Relaxed crystal structures

ZrRu2 (P63/mmc), relaxed in r2SCAN:
{"group": "P6_3/mmc", "cell": {"a": 5.141, "c": 8.575}, "sites": [["Zr", "4f", "1/3", "2/3", 0.0677], ["Ru", "2a", 0, 0, 0], ["Ru", "6h", 0.8284, 0.6568, 0.25]]}

Zr2Ga3 (Fdd2), relaxed in PBEsol:
{"group": "Fdd2", "cell": {"a": 9.393, "b": 13.662, "c": 5.471}, "sites": [["Zr", "16b", 0.0699, 0.1978, 0], ["Ga", "8a", 0, 0, 0.1357], ["Ga", "16b", 0.0696, 0.1158, 0.5103]]}
